Relaxed structures from a DFT study of an adlayer of acac on Ni(111)

They can include metastable forms and reference structures, such as a clean host or a free molecule. Learned potentials proposed many of the starting structures, and made any amorphous part.

A slab (C5H7Ni100O2, net moment 63.5 μB), relaxed in rev-vdW-DF2 with the first 50 atoms held:
114
Lattice="12.3637 0 0 -6.1818 10.7072 0 0 0 27.5" pbc="T T F"
Ni 0 0 6
Ni 2.473 0 6
Ni 4.946 0 6
Ni 7.418 0 6
Ni 9.891 0 6
Ni -1.236 2.141 6
Ni 1.236 2.141 6
Ni 3.709 2.141 6
Ni 6.182 2.141 6
Ni 8.655 2.141 6
Ni -2.473 4.283 6
Ni 0 4.283 6
Ni 2.473 4.283 6
Ni 4.946 4.283 6
Ni 7.418 4.283 6
Ni -3.709 6.424 6
Ni -1.236 6.424 6
Ni 1.236 6.424 6
Ni 3.709 6.424 6
Ni 6.182 6.424 6
Ni -4.946 8.566 6
Ni -2.473 8.566 6
Ni 0 8.566 6
Ni 2.473 8.566 6
Ni 4.946 8.566 6
Ni 0 1.428 8.019
Ni 2.473 1.428 8.019
Ni 4.946 1.428 8.019
Ni 7.418 1.428 8.019
Ni 9.891 1.428 8.019
Ni -1.236 3.569 8.019
Ni 1.236 3.569 8.019
Ni 3.709 3.569 8.019
Ni 6.182 3.569 8.019
Ni 8.655 3.569 8.019
Ni -2.473 5.71 8.019
Ni 0 5.71 8.019
Ni 2.473 5.71 8.019
Ni 4.946 5.71 8.019
Ni 7.418 5.71 8.019
Ni -3.709 7.852 8.019
Ni -1.236 7.852 8.019
Ni 1.236 7.852 8.019
Ni 3.709 7.852 8.019
Ni 6.182 7.852 8.019
Ni -4.946 9.993 8.019
Ni -2.473 9.993 8.019
Ni 0 9.993 8.019
Ni 2.473 9.993 8.019
Ni 4.946 9.993 8.019
Ni 1.237 0.708 10.026
Ni 3.707 0.714 10.028
Ni 6.176 0.715 10.024
Ni 8.651 0.708 10.022
Ni 11.126 0.71 10.023
Ni 7.416 2.849 10.018
Ni 0.004 2.853 10.031
Ni 2.478 2.857 10.026
Ni 9.893 2.851 10.029
Ni -1.232 4.997 10.029
Ni 1.239 5 10.023
Ni 8.659 4.994 10.018
Ni -2.469 7.143 10.019
Ni 0.003 7.143 10.022
Ni 2.482 7.136 10.032
Ni -1.241 9.284 10.024
Ni 1.236 9.279 10.025
Ni 3.714 9.272 10.031
Ni 4.946 2.883 10.059
Ni 3.713 5.015 10.054
Ni 6.182 5.015 10.073
Ni 4.954 7.133 10.067
Ni 7.402 7.129 10.074
Ni -3.733 9.265 10.06
Ni 6.167 9.266 10.053
Ni -0.003 0.033 12.004
Ni 2.477 0.006 12.026
Ni 4.943 0.001 12.026
Ni 7.407 0.006 12.025
Ni 9.876 0.023 12.009
Ni -1.23 2.141 12.029
Ni 1.237 2.14 12.03
Ni 3.705 2.133 12.025
Ni 6.192 2.119 12.019
Ni 8.667 2.123 12.028
Ni 7.497 4.219 11.996
Ni -2.439 4.263 12.03
Ni 0.003 4.277 12.029
Ni 2.442 4.267 12.004
Ni -3.616 6.388 11.997
Ni -1.215 6.422 12.028
Ni 1.208 6.425 12.009
Ni -2.45 8.567 12.02
Ni -0.012 8.572 12.025
Ni 2.421 8.595 12.011
Ni 4.95 4.245 12.103
Ni 3.64 6.456 12.124
Ni -4.914 8.58 12.106
Ni 4.882 8.608 12.121
Ni 6.316 6.346 12.192
O 5.31 5.325 13.689
O 6.685 7.73 13.69
C 4.217 6.052 13.999
C 4.276 7.511 13.952
C 5.505 8.304 13.998
H 3.425 7.999 14.438
H 3.034 4.363 14.622
H 6.36 10.177 14.631
C 3.248 5.394 14.946
C 5.575 9.472 14.947
H 2.305 5.954 15.011
H 4.615 10.003 15.002
H 3.707 5.347 15.95
H 5.836 9.099 15.954

A slab (C5H7Ni100O2, net moment 63.5 μB), relaxed in rev-vdW-DF2 with the first 50 atoms held:
114
Lattice="12.3637 0 0 -6.1818 10.7072 0 0 0 27.5" pbc="T T F"
Ni 0 0 6
Ni 2.473 0 6
Ni 4.946 0 6
Ni 7.418 0 6
Ni 9.891 0 6
Ni -1.236 2.141 6
Ni 1.236 2.141 6
Ni 3.709 2.141 6
Ni 6.182 2.141 6
Ni 8.655 2.141 6
Ni -2.473 4.283 6
Ni 0 4.283 6
Ni 2.473 4.283 6
Ni 4.946 4.283 6
Ni 7.418 4.283 6
Ni -3.709 6.424 6
Ni -1.236 6.424 6
Ni 1.236 6.424 6
Ni 3.709 6.424 6
Ni 6.182 6.424 6
Ni -4.946 8.566 6
Ni -2.473 8.566 6
Ni 0 8.566 6
Ni 2.473 8.566 6
Ni 4.946 8.566 6
Ni 0 1.428 8.019
Ni 2.473 1.428 8.019
Ni 4.946 1.428 8.019
Ni 7.418 1.428 8.019
Ni 9.891 1.428 8.019
Ni -1.236 3.569 8.019
Ni 1.236 3.569 8.019
Ni 3.709 3.569 8.019
Ni 6.182 3.569 8.019
Ni 8.655 3.569 8.019
Ni -2.473 5.71 8.019
Ni 0 5.71 8.019
Ni 2.473 5.71 8.019
Ni 4.946 5.71 8.019
Ni 7.418 5.71 8.019
Ni -3.709 7.852 8.019
Ni -1.236 7.852 8.019
Ni 1.236 7.852 8.019
Ni 3.709 7.852 8.019
Ni 6.182 7.852 8.019
Ni -4.946 9.993 8.019
Ni -2.473 9.993 8.019
Ni 0 9.993 8.019
Ni 2.473 9.993 8.019
Ni 4.946 9.993 8.019
Ni 3.706 0.717 10.025
Ni 8.641 0.705 10.049
Ni 11.122 0.709 10.034
Ni 0.002 2.854 10.026
Ni 2.467 2.852 10.03
Ni 4.94 2.853 10.026
Ni 7.415 2.853 10.023
Ni 9.888 2.851 10.023
Ni -1.233 4.994 10.029
Ni 1.241 4.999 10.028
Ni 3.707 5.003 10.028
Ni 6.179 4.993 10.025
Ni 8.655 4.993 10.029
Ni -2.469 7.137 10.031
Ni 0.007 7.139 10.024
Ni 7.419 7.134 10.025
Ni -3.705 9.284 10.022
Ni -1.228 9.283 10.023
Ni 3.711 9.277 10.048
Ni 6.181 9.285 10.037
Ni 1.211 0.702 10.067
Ni 6.192 0.707 10.053
Ni 2.474 7.16 10.056
Ni 4.948 7.153 10.053
Ni 1.255 9.286 10.065
Ni 2.48 0 12.025
Ni 4.913 0.007 12.015
Ni 1.233 2.147 12.032
Ni 3.699 2.147 12.027
Ni -1.235 2.175 12.003
Ni 6.161 2.175 12.016
Ni 8.65 2.175 12.01
Ni -2.471 4.288 12.028
Ni 0.003 4.287 12.032
Ni 2.469 4.28 12.03
Ni 4.939 4.283 12.028
Ni 7.42 4.285 12.029
Ni -3.695 6.411 12.03
Ni -1.237 6.416 12.028
Ni 1.23 6.409 12.021
Ni 3.71 6.402 12.021
Ni 6.205 6.389 12.02
Ni -4.882 8.534 11.998
Ni -0.025 8.543 11.996
Ni -2.463 8.56 12.024
Ni 0.007 0.005 12.132
Ni 7.38 0.047 12.143
Ni 9.86 0.038 12.055
Ni 5.02 8.504 12.071
Ni 2.482 8.556 12.164
O 5.317 9.749 13.617
C 4.056 10.195 13.925
O 1.088 10.376 14.039
C 3.095 9.072 14.054
C 1.704 9.279 14.343
H 3.542 8.157 14.468
H 10.892 1.431 14.607
C 10.187 0.639 14.901
H -0.091 8.206 14.858
H 9.175 1.058 14.965
H 1.426 7.294 15.176
C 0.954 8.286 15.188
H 10.484 0.265 15.899
H 0.949 8.661 16.227

A slab (C5H7Ni100O2, net moment 63.6 μB), relaxed in rev-vdW-DF2 with the first 50 atoms held:
114
Lattice="12.3637 0 0 -6.1818 10.7072 0 0 0 27.5" pbc="T T F"
Ni 0 0 6
Ni 2.473 0 6
Ni 4.946 0 6
Ni 7.418 0 6
Ni 9.891 0 6
Ni -1.236 2.141 6
Ni 1.236 2.141 6
Ni 3.709 2.141 6
Ni 6.182 2.141 6
Ni 8.655 2.141 6
Ni -2.473 4.283 6
Ni 0 4.283 6
Ni 2.473 4.283 6
Ni 4.946 4.283 6
Ni 7.418 4.283 6
Ni -3.709 6.424 6
Ni -1.236 6.424 6
Ni 1.236 6.424 6
Ni 3.709 6.424 6
Ni 6.182 6.424 6
Ni -4.946 8.566 6
Ni -2.473 8.566 6
Ni 0 8.566 6
Ni 2.473 8.566 6
Ni 4.946 8.566 6
Ni 0 1.428 8.019
Ni 2.473 1.428 8.019
Ni 4.946 1.428 8.019
Ni 7.418 1.428 8.019
Ni 9.891 1.428 8.019
Ni -1.236 3.569 8.019
Ni 1.236 3.569 8.019
Ni 3.709 3.569 8.019
Ni 6.182 3.569 8.019
Ni 8.655 3.569 8.019
Ni -2.473 5.71 8.019
Ni 0 5.71 8.019
Ni 2.473 5.71 8.019
Ni 4.946 5.71 8.019
Ni 7.418 5.71 8.019
Ni -3.709 7.852 8.019
Ni -1.236 7.852 8.019
Ni 1.236 7.852 8.019
Ni 3.709 7.852 8.019
Ni 6.182 7.852 8.019
Ni -4.946 9.993 8.019
Ni -2.473 9.993 8.019
Ni 0 9.993 8.019
Ni 2.473 9.993 8.019
Ni 4.946 9.993 8.019
Ni 1.24 0.716 10.029
Ni 3.711 0.7 10.015
Ni 8.652 0.717 10.029
Ni 11.125 0.719 10.026
Ni 0.014 2.85 10.048
Ni 2.476 2.856 10.028
Ni 4.942 2.852 10.031
Ni 7.419 2.855 10.024
Ni 9.896 2.859 10.028
Ni -1.23 4.995 10.029
Ni 3.708 4.99 10.047
Ni 8.653 4.999 10.029
Ni 0 7.132 10.025
Ni 2.471 7.137 10.028
Ni 4.949 7.137 10.027
Ni 7.419 7.133 10.026
Ni -3.707 9.287 10.042
Ni -1.238 9.28 10.044
Ni 1.236 9.28 10.025
Ni 3.71 9.282 10.031
Ni 6.184 9.281 10.022
Ni 6.161 0.698 10.059
Ni 1.258 4.983 10.067
Ni 6.16 4.982 10.068
Ni -2.473 7.152 10.053
Ni 7.441 0 12.025
Ni 9.887 0.009 12.032
Ni 3.759 2.099 11.996
Ni 6.234 2.147 11.999
Ni 8.669 2.149 12.028
Ni 11.118 2.147 12.032
Ni -0.018 4.296 12.032
Ni 7.424 4.291 12.028
Ni 9.887 4.288 12.029
Ni -1.238 6.42 12.03
Ni 1.229 6.44 12.029
Ni 6.183 6.438 12.031
Ni 8.648 6.423 12.033
Ni 3.71 6.485 12.009
Ni 0.03 8.543 12.012
Ni 7.394 8.55 12.009
Ni 2.476 8.58 12.031
Ni 4.942 8.578 12.03
Ni 6.145 10.701 12.008
Ni 1.209 2.15 12.051
Ni 2.452 4.329 12.115
Ni 4.942 4.32 12.123
Ni -2.472 8.545 12.073
Ni -3.778 10.7 12.069
Ni -1.191 10.683 12.109
O 3.626 3.902 13.684
C 2.747 1.638 13.765
O -2.153 10.271 13.789
C 3.858 2.59 13.923
C 2.878 0.192 14.027
H 1.752 2.066 14.032
H 5.898 2.876 14.563
H -4.288 9.153 14.811
H 5.237 1.248 14.926
C 4.999 2.316 14.866
C -4.232 10.234 15.007
H -5.241 10.664 14.963
H 4.703 2.677 15.867
H -3.831 10.379 16.027

A slab (C5H7Ni100O2, net moment 63.6 μB), relaxed in rev-vdW-DF2 with the first 50 atoms held:
114
Lattice="12.3637 0 0 -6.1818 10.7072 0 0 0 27.5" pbc="T T F"
Ni 0 0 6
Ni 2.473 0 6
Ni 4.946 0 6
Ni 7.418 0 6
Ni 9.891 0 6
Ni -1.236 2.141 6
Ni 1.236 2.141 6
Ni 3.709 2.141 6
Ni 6.182 2.141 6
Ni 8.655 2.141 6
Ni -2.473 4.283 6
Ni 0 4.283 6
Ni 2.473 4.283 6
Ni 4.946 4.283 6
Ni 7.418 4.283 6
Ni -3.709 6.424 6
Ni -1.236 6.424 6
Ni 1.236 6.424 6
Ni 3.709 6.424 6
Ni 6.182 6.424 6
Ni -4.946 8.566 6
Ni -2.473 8.566 6
Ni 0 8.566 6
Ni 2.473 8.566 6
Ni 4.946 8.566 6
Ni 0 1.428 8.019
Ni 2.473 1.428 8.019
Ni 4.946 1.428 8.019
Ni 7.418 1.428 8.019
Ni 9.891 1.428 8.019
Ni -1.236 3.569 8.019
Ni 1.236 3.569 8.019
Ni 3.709 3.569 8.019
Ni 6.182 3.569 8.019
Ni 8.655 3.569 8.019
Ni -2.473 5.71 8.019
Ni 0 5.71 8.019
Ni 2.473 5.71 8.019
Ni 4.946 5.71 8.019
Ni 7.418 5.71 8.019
Ni -3.709 7.852 8.019
Ni -1.236 7.852 8.019
Ni 1.236 7.852 8.019
Ni 3.709 7.852 8.019
Ni 6.182 7.852 8.019
Ni -4.946 9.993 8.019
Ni -2.473 9.993 8.019
Ni 0 9.993 8.019
Ni 2.473 9.993 8.019
Ni 4.946 9.993 8.019
Ni 1.24 0.716 10.029
Ni 3.711 0.7 10.016
Ni 8.651 0.717 10.029
Ni 11.125 0.719 10.026
Ni 0.015 2.85 10.048
Ni 2.476 2.856 10.028
Ni 4.942 2.852 10.031
Ni 7.419 2.855 10.024
Ni 9.896 2.859 10.028
Ni -1.231 4.995 10.029
Ni 3.708 4.99 10.046
Ni 8.653 4.999 10.029
Ni -0.001 7.132 10.025
Ni 2.471 7.138 10.027
Ni 4.949 7.137 10.027
Ni 7.42 7.133 10.026
Ni -3.707 9.287 10.042
Ni -1.239 9.28 10.045
Ni 1.236 9.28 10.026
Ni 3.71 9.282 10.031
Ni 6.185 9.282 10.022
Ni 6.161 0.698 10.059
Ni 1.257 4.984 10.067
Ni 6.16 4.982 10.067
Ni -2.473 7.152 10.052
Ni 7.44 0 12.025
Ni 9.887 0.009 12.032
Ni 3.759 2.1 11.997
Ni 6.234 2.148 11.999
Ni 8.669 2.149 12.028
Ni 11.118 2.147 12.032
Ni -0.018 4.296 12.032
Ni 7.424 4.291 12.028
Ni 9.886 4.288 12.029
Ni -1.239 6.42 12.03
Ni 1.229 6.441 12.029
Ni 6.183 6.439 12.031
Ni 8.648 6.423 12.033
Ni 3.71 6.486 12.008
Ni 0.029 8.544 12.012
Ni 2.476 8.581 12.031
Ni 4.942 8.579 12.03
Ni 7.395 8.551 12.01
Ni 6.146 10.701 12.009
Ni 1.21 2.151 12.052
Ni 2.452 4.331 12.113
Ni 4.942 4.321 12.122
Ni -2.473 8.544 12.07
Ni -3.777 10.701 12.071
Ni -1.192 10.683 12.111
O 3.626 3.91 13.682
C 2.747 1.647 13.766
O -2.152 10.281 13.796
C 3.858 2.599 13.924
C 2.879 0.202 14.031
H 1.752 2.076 14.032
H 5.899 2.884 14.561
H -4.284 9.164 14.821
H 5.235 1.261 14.936
C 4.998 2.329 14.868
C -4.231 10.245 15.011
H -5.242 10.673 14.964
H 4.704 2.699 15.867
H -3.834 10.397 16.032

A slab (C5H7Ni100O2, net moment 63.6 μB), relaxed in rev-vdW-DF2 with the first 50 atoms held:
114
Lattice="12.3637 0 0 -6.1818 10.7072 0 0 0 27.5" pbc="T T F"
Ni 0 0 6
Ni 2.473 0 6
Ni 4.946 0 6
Ni 7.418 0 6
Ni 9.891 0 6
Ni -1.236 2.141 6
Ni 1.236 2.141 6
Ni 3.709 2.141 6
Ni 6.182 2.141 6
Ni 8.655 2.141 6
Ni -2.473 4.283 6
Ni 0 4.283 6
Ni 2.473 4.283 6
Ni 4.946 4.283 6
Ni 7.418 4.283 6
Ni -3.709 6.424 6
Ni -1.236 6.424 6
Ni 1.236 6.424 6
Ni 3.709 6.424 6
Ni 6.182 6.424 6
Ni -4.946 8.566 6
Ni -2.473 8.566 6
Ni 0 8.566 6
Ni 2.473 8.566 6
Ni 4.946 8.566 6
Ni 0 1.428 8.019
Ni 2.473 1.428 8.019
Ni 4.946 1.428 8.019
Ni 7.418 1.428 8.019
Ni 9.891 1.428 8.019
Ni -1.236 3.569 8.019
Ni 1.236 3.569 8.019
Ni 3.709 3.569 8.019
Ni 6.182 3.569 8.019
Ni 8.655 3.569 8.019
Ni -2.473 5.71 8.019
Ni 0 5.71 8.019
Ni 2.473 5.71 8.019
Ni 4.946 5.71 8.019
Ni 7.418 5.71 8.019
Ni -3.709 7.852 8.019
Ni -1.236 7.852 8.019
Ni 1.236 7.852 8.019
Ni 3.709 7.852 8.019
Ni 6.182 7.852 8.019
Ni -4.946 9.993 8.019
Ni -2.473 9.993 8.019
Ni 0 9.993 8.019
Ni 2.473 9.993 8.019
Ni 4.946 9.993 8.019
Ni 1.251 0.709 10.048
Ni 3.712 0.715 10.028
Ni 6.179 0.711 10.031
Ni 8.655 0.714 10.024
Ni 11.132 0.717 10.028
Ni 4.944 2.849 10.046
Ni 0.006 2.853 10.029
Ni 9.89 2.857 10.029
Ni 1.236 4.991 10.025
Ni 3.707 4.996 10.027
Ni 6.186 4.996 10.027
Ni 8.656 4.992 10.026
Ni -2.471 7.146 10.042
Ni -0.002 7.139 10.045
Ni 2.472 7.139 10.025
Ni 4.947 7.141 10.031
Ni 7.421 7.14 10.022
Ni -3.705 9.282 10.029
Ni -1.235 9.266 10.016
Ni 3.706 9.283 10.029
Ni 6.18 9.285 10.026
Ni 2.494 2.842 10.066
Ni 7.396 2.841 10.067
Ni -1.237 5.01 10.052
Ni 1.215 9.264 10.059
Ni 7.47 0.006 11.999
Ni 9.905 0.007 12.028
Ni 12.354 0.006 12.032
Ni 8.66 2.15 12.028
Ni 11.123 2.146 12.029
Ni 1.218 2.155 12.032
Ni -0.002 4.279 12.03
Ni 2.465 4.3 12.028
Ni 4.946 4.345 12.008
Ni 7.419 4.297 12.031
Ni 9.885 4.282 12.033
Ni 1.265 6.402 12.012
Ni 3.712 6.439 12.031
Ni 6.179 6.438 12.03
Ni 8.631 6.409 12.01
Ni 2.495 8.566 12.025
Ni 4.941 8.575 12.032
Ni 7.382 8.56 12.008
Ni -1.186 10.667 11.996
Ni 2.447 0.009 12.052
Ni 3.688 2.19 12.113
Ni 6.178 2.18 12.122
Ni -1.236 6.402 12.07
Ni 0.043 8.541 12.111
Ni -2.54 8.559 12.071
O 4.862 1.768 13.681
O -0.914 8.142 13.797
C -2.2 10.213 13.766
C 5.094 0.456 13.921
C -2.066 8.768 14.032
H -3.196 10.641 14.031
H 7.138 0.738 14.553
H -3.044 7.021 14.819
C 6.237 0.183 14.862
H 0.289 9.822 14.928
C -2.994 8.102 15.011
H -4.006 8.527 14.962
H 5.946 0.553 15.862
H -2.598 8.252 16.032

A slab (C10H14Ni100O4, net moment 62.4 μB), relaxed in rev-vdW-DF2 with the first 50 atoms held:
128
Lattice="12.3637 0 0 -6.1818 10.7072 0 0 0 27.5" pbc="T T F"
Ni 0 0 6
Ni 2.473 0 6
Ni 4.946 0 6
Ni 7.418 0 6
Ni 9.891 0 6
Ni -1.236 2.141 6
Ni 1.236 2.141 6
Ni 3.709 2.141 6
Ni 6.182 2.141 6
Ni 8.655 2.141 6
Ni -2.473 4.283 6
Ni 0 4.283 6
Ni 2.473 4.283 6
Ni 4.946 4.283 6
Ni 7.418 4.283 6
Ni -3.709 6.424 6
Ni -1.236 6.424 6
Ni 1.236 6.424 6
Ni 3.709 6.424 6
Ni 6.182 6.424 6
Ni -4.946 8.566 6
Ni -2.473 8.566 6
Ni 0 8.566 6
Ni 2.473 8.566 6
Ni 4.946 8.566 6
Ni 0 1.428 8.019
Ni 2.473 1.428 8.019
Ni 4.946 1.428 8.019
Ni 7.418 1.428 8.019
Ni 9.891 1.428 8.019
Ni -1.236 3.569 8.019
Ni 1.236 3.569 8.019
Ni 3.709 3.569 8.019
Ni 6.182 3.569 8.019
Ni 8.655 3.569 8.019
Ni -2.473 5.71 8.019
Ni 0 5.71 8.019
Ni 2.473 5.71 8.019
Ni 4.946 5.71 8.019
Ni 7.418 5.71 8.019
Ni -3.709 7.852 8.019
Ni -1.236 7.852 8.019
Ni 1.236 7.852 8.019
Ni 3.709 7.852 8.019
Ni 6.182 7.852 8.019
Ni -4.946 9.993 8.019
Ni -2.473 9.993 8.019
Ni 0 9.993 8.019
Ni 2.473 9.993 8.019
Ni 4.946 9.993 8.019
Ni 1.234 0.705 10.011
Ni 3.708 0.712 10.022
Ni 6.179 0.713 10.019
Ni 8.656 0.71 10.012
Ni 11.125 0.741 10.05
Ni 7.418 2.85 10.002
Ni 2.482 2.856 10.01
Ni 9.897 2.872 10.049
Ni 3.717 5.022 10.042
Ni 8.668 4.993 10.01
Ni -2.463 7.14 10.008
Ni -0.01 7.132 10.039
Ni -3.74 9.262 10.045
Ni -1.242 9.282 10.01
Ni 1.239 9.274 10.016
Ni 3.713 9.273 10.027
Ni 6.16 9.269 10.043
Ni 0.001 2.874 10.075
Ni 4.95 2.884 10.053
Ni -1.224 4.994 10.057
Ni 1.222 4.991 10.066
Ni 6.181 5.021 10.055
Ni 2.459 7.122 10.062
Ni 4.946 7.138 10.06
Ni 7.398 7.133 10.061
Ni 0.013 0.012 11.989
Ni 4.953 0.001 12.023
Ni 7.413 0.002 12.023
Ni 9.875 0.013 12.004
Ni 1.318 2.08 11.994
Ni 3.743 2.114 12.025
Ni 6.199 2.109 12.015
Ni 8.639 2.106 11.995
Ni 2.541 4.229 11.973
Ni 7.467 4.213 11.961
Ni -3.663 6.423 11.959
Ni -2.46 8.595 11.992
Ni -0.01 8.608 11.993
Ni 2.431 8.595 12.007
Ni -3.688 10.697 12.02
Ni 11.139 2.11 12.111
Ni 4.982 4.24 12.099
Ni 9.862 4.295 12.112
Ni 1.229 6.438 12.083
Ni 3.676 6.448 12.134
Ni -1.272 6.471 12.104
Ni -4.919 8.583 12.1
Ni 4.892 8.605 12.121
Ni 0.13 4.202 12.197
Ni 6.308 6.353 12.171
O -0.875 3.182 13.719
O 5.385 5.32 13.686
O 0.488 5.607 13.702
O 6.713 7.742 13.706
C -1.922 5.372 13.945
C -1.976 3.913 13.998
C 4.279 6.026 14.008
C -0.703 6.178 13.986
C 4.306 7.486 13.956
C 5.519 8.305 13.992
H -2.785 5.86 14.411
H 3.445 7.957 14.442
H 9.18 2.234 14.603
H 0.123 8.069 14.608
H 6.335 10.201 14.616
H 3.147 4.314 14.656
C 9.393 3.265 14.927
C -0.649 7.353 14.93
C 5.565 9.481 14.936
H 8.451 3.828 14.964
C 3.355 5.346 14.981
H -1.615 7.874 14.978
H 4.595 9.994 14.984
H 2.404 5.881 15.084
H 9.827 3.224 15.944
H -0.39 6.99 15.942
H 5.831 9.12 15.946
H 3.858 5.298 15.964

A slab (C10H14Ni100O4, net moment 62.5 μB), relaxed in rev-vdW-DF2 with the first 50 atoms held:
128
Lattice="12.3637 0 0 -6.1818 10.7072 0 0 0 27.5" pbc="T T F"
Ni 0 0 6
Ni 2.473 0 6
Ni 4.946 0 6
Ni 7.418 0 6
Ni 9.891 0 6
Ni -1.236 2.141 6
Ni 1.236 2.141 6
Ni 3.709 2.141 6
Ni 6.182 2.141 6
Ni 8.655 2.141 6
Ni -2.473 4.283 6
Ni 0 4.283 6
Ni 2.473 4.283 6
Ni 4.946 4.283 6
Ni 7.418 4.283 6
Ni -3.709 6.424 6
Ni -1.236 6.424 6
Ni 1.236 6.424 6
Ni 3.709 6.424 6
Ni 6.182 6.424 6
Ni -4.946 8.566 6
Ni -2.473 8.566 6
Ni 0 8.566 6
Ni 2.473 8.566 6
Ni 4.946 8.566 6
Ni 0 1.428 8.019
Ni 2.473 1.428 8.019
Ni 4.946 1.428 8.019
Ni 7.418 1.428 8.019
Ni 9.891 1.428 8.019
Ni -1.236 3.569 8.019
Ni 1.236 3.569 8.019
Ni 3.709 3.569 8.019
Ni 6.182 3.569 8.019
Ni 8.655 3.569 8.019
Ni -2.473 5.71 8.019
Ni 0 5.71 8.019
Ni 2.473 5.71 8.019
Ni 4.946 5.71 8.019
Ni 7.418 5.71 8.019
Ni -3.709 7.852 8.019
Ni -1.236 7.852 8.019
Ni 1.236 7.852 8.019
Ni 3.709 7.852 8.019
Ni 6.182 7.852 8.019
Ni -4.946 9.993 8.019
Ni -2.473 9.993 8.019
Ni 0 9.993 8.019
Ni 2.473 9.993 8.019
Ni 4.946 9.993 8.019
Ni 1.226 0.702 9.996
Ni 8.655 0.72 10.017
Ni 2.488 2.844 10.044
Ni -0.009 2.881 10.048
Ni 7.404 2.854 10.032
Ni 9.891 2.879 10.046
Ni 3.728 4.99 10.031
Ni 6.174 4.992 10.025
Ni 8.664 4.992 10.028
Ni -2.461 7.129 10.023
Ni -0.012 7.128 10.044
Ni 2.45 7.123 10.047
Ni 4.944 7.139 10.012
Ni 7.421 7.13 10.014
Ni -3.712 9.265 10.004
Ni -1.24 9.301 10.044
Ni 1.232 9.279 10.018
Ni 3.705 9.281 10.024
Ni 6.174 9.276 10.018
Ni 3.707 0.726 10.06
Ni 6.178 0.733 10.056
Ni 11.122 0.744 10.055
Ni 4.938 2.849 10.072
Ni -1.225 4.997 10.059
Ni 1.242 4.98 10.084
Ni 1.203 2.034 11.95
Ni 8.649 2.126 11.989
Ni 2.553 4.263 12.031
Ni 7.436 4.307 11.994
Ni 6.182 6.448 12.007
Ni 3.738 6.458 11.989
Ni 8.613 6.452 12.006
Ni 7.387 8.547 12.021
Ni -2.507 8.563 11.994
Ni 0.001 8.593 11.992
Ni 2.477 8.573 12.021
Ni 4.934 8.564 12.024
Ni -3.789 10.623 11.984
Ni 1.264 10.693 12.004
Ni 3.7 10.697 12.025
Ni 6.15 10.66 12.018
Ni 11.116 2.109 12.104
Ni 5.019 4.317 12.137
Ni 9.842 4.313 12.131
Ni 1.271 6.444 12.088
Ni -1.289 6.466 12.12
Ni -1.25 10.666 12.088
Ni 3.593 2.037 12.169
Ni 6.237 2.16 12.162
Ni 0.119 4.217 12.151
O 4.511 0.999 13.685
O -0.81 3.216 13.675
O 3.17 3.423 13.677
O 0.557 5.616 13.698
C -1.849 5.406 13.948
C 5.606 1.713 14.021
C 5.57 3.172 13.98
C -1.899 3.946 13.996
C 4.352 3.984 13.998
C -0.622 6.199 13.988
H -2.701 5.889 14.438
H 6.415 3.648 14.486
H 6.778 0.016 14.641
H 3.479 5.843 14.643
H 0.234 8.075 14.602
H 9.359 2.251 14.691
C -0.556 7.379 14.925
C 6.512 1.02 15.007
C 9.547 3.291 14.993
C 4.274 5.149 14.953
H 5.228 5.692 15.004
H -1.513 7.917 14.966
H 8.597 3.834 15.079
H 7.428 1.589 15.19
H -0.302 7.018 15.938
H 5.966 0.906 15.96
H 10.04 3.28 15.982
H 4.023 4.768 15.96
